Relaxed structures: YPd2Sb

In YPd2Sb, every Y atom was replaced by Li, Sc, La or Lu. Each began in the structure of YPd2Sb, and the atoms and the lattice relaxed within its symmetry.

YPd2Sb (Fm-3m), unstable to distortion according to a learned potential, relaxed in r2SCAN (our DFT code):
{"group": "Fm-3m", "cell": {"a": 6.772}, "sites": [["Pd", "8c", 0.25, 0.25, 0.25], ["Sb", "4b", 0, 0, 0.5], ["Y", "4a", 0, 0, 0]]}

YPd2Sb (Fm-3m), unstable to distortion according to a learned potential, relaxed in PBEsol (our DFT code):
{"group": "Fm-3m", "cell": {"a": 6.711}, "sites": [["Pd", "8c", 0.25, 0.25, 0.25], ["Sb", "4b", 0, 0, 0.5], ["Y", "4a", 0, 0, 0]]}

YPd2Sb (Fm-3m), unstable to distortion according to a learned potential, relaxed in mBEEF (VASP):
{"group": "Fm-3m", "cell": {"a": 6.744}, "sites": [["Pd", "8c", 0.25, 0.25, 0.25], ["Sb", "4b", 0, 0, 0.5], ["Y", "4a", 0, 0, 0]]}

YPd2Sb (Fm-3m), unstable to distortion according to a learned potential, relaxed in HSE06 (our DFT code):
{"group": "Fm-3m", "cell": {"a": 6.76}, "sites": [["Pd", "8c", 0.25, 0.25, 0.25], ["Sb", "4b", 0, 0, 0.5], ["Y", "4a", 0, 0, 0]]}

LiPd2Sb (Fm-3m), relaxed in r2SCAN (our DFT code):
{"group": "Fm-3m", "cell": {"a": 6.325}, "sites": [["Li", "4a", 0, 0, 0], ["Pd", "8c", 0.25, 0.25, 0.25], ["Sb", "4b", 0, 0, 0.5]]}

LiPd2Sb (Fm-3m), relaxed in PBEsol (our DFT code):
{"group": "Fm-3m", "cell": {"a": 6.277}, "sites": [["Li", "4a", 0, 0, 0], ["Pd", "8c", 0.25, 0.25, 0.25], ["Sb", "4b", 0, 0, 0.5]]}

LiPd2Sb (Fm-3m), relaxed in mBEEF (VASP):
{"group": "Fm-3m", "cell": {"a": 6.266}, "sites": [["Li", "4a", 0, 0, 0], ["Pd", "8c", 0.25, 0.25, 0.25], ["Sb", "4b", 0, 0, 0.5]]}

LiPd2Sb (Fm-3m), relaxed in HSE06 (our DFT code):
{"group": "Fm-3m", "cell": {"a": 6.301}, "sites": [["Li", "4a", 0, 0, 0], ["Pd", "8c", 0.25, 0.25, 0.25], ["Sb", "4b", 0, 0, 0.5]]}

ScPd2Sb (Fm-3m), unstable to distortion according to a learned potential, relaxed in PBEsol (our DFT code):
{"group": "Fm-3m", "cell": {"a": 6.519}, "sites": [["Pd", "8c", 0.25, 0.25, 0.25], ["Sb", "4b", 0, 0, 0.5], ["Sc", "4a", 0, 0, 0]]}

ScPd2Sb (Fm-3m), unstable to distortion according to a learned potential, relaxed in mBEEF (VASP):
{"group": "Fm-3m", "cell": {"a": 6.541}, "sites": [["Pd", "8c", 0.25, 0.25, 0.25], ["Sb", "4b", 0, 0, 0.5], ["Sc", "4a", 0, 0, 0]]}

ScPd2Sb (Fm-3m), unstable to distortion according to a learned potential, relaxed in HSE06 (our DFT code):
{"group": "Fm-3m", "cell": {"a": 6.558}, "sites": [["Pd", "8c", 0.25, 0.25, 0.25], ["Sb", "4b", 0, 0, 0.5], ["Sc", "4a", 0, 0, 0]]}

LaPd2Sb (Fm-3m), unstable to distortion according to a learned potential, relaxed in PBEsol (our DFT code):
{"group": "Fm-3m", "cell": {"a": 6.908}, "sites": [["La", "4a", 0, 0, 0], ["Pd", "8c", 0.25, 0.25, 0.25], ["Sb", "4b", 0, 0, 0.5]]}

LaPd2Sb (Fm-3m), unstable to distortion according to a learned potential, relaxed in mBEEF (VASP):
{"group": "Fm-3m", "cell": {"a": 6.94}, "sites": [["La", "4a", 0, 0, 0], ["Pd", "8c", 0.25, 0.25, 0.25], ["Sb", "4b", 0, 0, 0.5]]}

LaPd2Sb (Fm-3m), unstable to distortion according to a learned potential, relaxed in HSE06 (our DFT code):
{"group": "Fm-3m", "cell": {"a": 6.981}, "sites": [["La", "4a", 0, 0, 0], ["Pd", "8c", 0.25, 0.25, 0.25], ["Sb", "4b", 0, 0, 0.5]]}

LuPd2Sb (Fm-3m), unstable to distortion according to a learned potential, relaxed in r2SCAN (our DFT code):
{"group": "Fm-3m", "cell": {"a": 6.694}, "sites": [["Lu", "4a", 0, 0, 0], ["Pd", "8c", 0.25, 0.25, 0.25], ["Sb", "4b", 0, 0, 0.5]]}

LuPd2Sb (Fm-3m), unstable to distortion according to a learned potential, relaxed in mBEEF (VASP):
{"group": "Fm-3m", "cell": {"a": 6.648}, "sites": [["Lu", "4a", 0, 0, 0], ["Pd", "8c", 0.25, 0.25, 0.25], ["Sb", "4b", 0, 0, 0.5]]}

LuPd2Sb (Fm-3m), unstable to distortion according to a learned potential, relaxed in HSE06 (our DFT code):
{"group": "Fm-3m", "cell": {"a": 6.699}, "sites": [["Lu", "4a", 0, 0, 0], ["Pd", "8c", 0.25, 0.25, 0.25], ["Sb", "4b", 0, 0, 0.5]]}

LiPd2Sb (Fm-3m), held on the lattice of YPd2Sb, relaxed in r2SCAN (our DFT code):
{"group": "Fm-3m", "cell": {"a": 6.772}, "sites": [["Li", "4a", 0, 0, 0], ["Pd", "8c", 0.25, 0.25, 0.25], ["Sb", "4b", 0, 0, 0.5]]}

LiPd2Sb (Fm-3m), held on the lattice of YPd2Sb, relaxed in PBEsol (our DFT code):
{"group": "Fm-3m", "cell": {"a": 6.711}, "sites": [["Li", "4a", 0, 0, 0], ["Pd", "8c", 0.25, 0.25, 0.25], ["Sb", "4b", 0, 0, 0.5]]}

LiPd2Sb (Fm-3m), held on the lattice of YPd2Sb, relaxed in mBEEF (VASP):
{"group": "Fm-3m", "cell": {"a": 6.744}, "sites": [["Li", "4a", 0, 0, 0], ["Pd", "8c", 0.25, 0.25, 0.25], ["Sb", "4b", 0, 0, 0.5]]}

LiPd2Sb (Fm-3m), held on the lattice of YPd2Sb, relaxed in HSE06 (our DFT code):
{"group": "Fm-3m", "cell": {"a": 6.76}, "sites": [["Li", "4a", 0, 0, 0], ["Pd", "8c", 0.25, 0.25, 0.25], ["Sb", "4b", 0, 0, 0.5]]}
